Relaxed point defects in NbNiAs (Pnma)

Each is one defect in a periodic cell, named by the atoms that it adds and removes. Nearby atoms may have rearranged, and its site needn't be the most stable one. Unless it was free, the lattice is the bulk crystal's, which may come from another functional.

One interstitial O atom (As16Nb16Ni16O), relaxed in r2SCAN with the lattice free:
49
Lattice="6.3816 0 7.3617 6.3341 0 -7.3204 -6.3578 7.393 -0.0206" pbc="T T T"
As 4.47 2.797 -6.474
Nb 6.388 0.947 -6.158
Nb 3.238 4.552 -4.873
As 1.121 6.467 -4.589
Ni -1.163 6.467 -4.278
Ni 5.301 2.776 -4.243
Ni 7.385 0.919 -3.123
Ni 1.027 4.622 -3.143
As -1.345 4.609 -2.862
As 5.013 0.932 -2.841
As 5.047 4.536 -2.708
Nb 3.033 2.781 -2.525
Nb -3.278 6.467 -2.457
Nb 3.041 6.467 -2.37
Nb -0.1 6.467 -1.302
Nb -0.112 2.784 -1.208
Nb 6.246 2.758 -1.187
As 1.828 0.922 -0.874
As 1.813 4.617 -0.868
As 8.171 0.924 -0.847
Ni -2.16 4.558 -0.663
Ni 4.198 0.983 -0.642
Ni 10.508 0.936 -0.498
Ni 4.15 4.605 -0.519
Ni 2.126 2.768 0.539
Ni 8.484 2.774 0.56
Ni -4.258 6.467 0.566
As -1.861 6.467 0.612
Ni 2.109 6.467 0.569
As 4.465 6.467 0.848
As 4.493 2.745 0.867
Nb 6.403 0.861 1.205
Nb 6.411 4.595 1.183
Nb 0.045 4.681 1.184
Nb 3.262 0.989 2.468
Nb 9.642 0.951 2.475
Nb 3.284 4.59 2.455
As 7.658 2.746 2.778
As 1.3 2.795 2.757
As 1.43 6.467 2.792
Ni 5.325 2.766 3.098
O -2.643 6.467 3.056
Ni -0.702 6.467 3.37
Ni 1.064 4.615 4.239
Ni 7.422 0.927 4.26
As 5.071 1.006 4.633
Nb 3.057 2.761 4.816
Nb -0.099 6.467 6.161
As 1.852 4.619 6.467

One Nb vacancy (As16Nb15Ni16), relaxed in r2SCAN:
47
Lattice="-6.315 0 7.2587 -6.315 0 -7.2587 6.315 -7.3973 0" pbc="T T T"
As -1.714 -4.675 -6.365
Nb -3.032 -2.777 -4.826
As -4.991 -0.872 -4.581
Ni -0.992 -4.599 -4.136
Ni -7.307 -0.949 -4.136
Ni 0.978 -6.473 -3.112
Ni -5.308 -2.728 -3.124
As -1.361 -6.473 -2.775
As -7.665 -2.78 -2.743
As -1.35 -2.768 -2.743
Nb -3.289 -0.911 -2.452
Nb -3.293 -4.632 -2.415
Nb -9.608 -0.916 -2.415
Nb -6.436 -4.573 -1.21
Nb -0.125 -4.634 -1.19
Nb -6.44 -0.914 -1.19
As 1.818 -6.473 -0.872
As -4.496 -2.751 -0.883
As -4.617 -6.473 -0.758
Ni -2.213 -6.473 -0.53
Ni 4.146 -6.473 -0.496
Ni -8.486 -2.784 -0.502
Ni -2.171 -2.764 -0.502
Ni -4.137 -4.586 0.506
Ni 2.191 -4.623 0.532
Ni -10.452 -0.962 0.506
Ni -4.124 -0.925 0.532
As -1.818 -4.633 0.877
As -8.133 -0.915 0.877
As -1.714 -0.873 0.893
Nb 0.123 -6.473 1.19
Nb -6.197 -2.754 1.184
Nb 0.118 -2.794 1.184
Nb 3.243 -6.473 2.444
Nb -3.032 -2.771 2.433
Nb -3.015 -6.473 2.487
As -4.991 -4.676 2.678
As 1.346 -4.616 2.765
As -4.969 -0.932 2.765
Ni -0.995 -4.63 3.109
Ni -7.31 -0.918 3.109
Ni -5.308 -2.82 4.135
Ni 1.025 -6.473 4.184
As -1.319 -6.473 4.55
Nb -3.289 -4.637 4.806
Nb -6.436 -0.975 6.049
As -4.496 -2.797 6.376
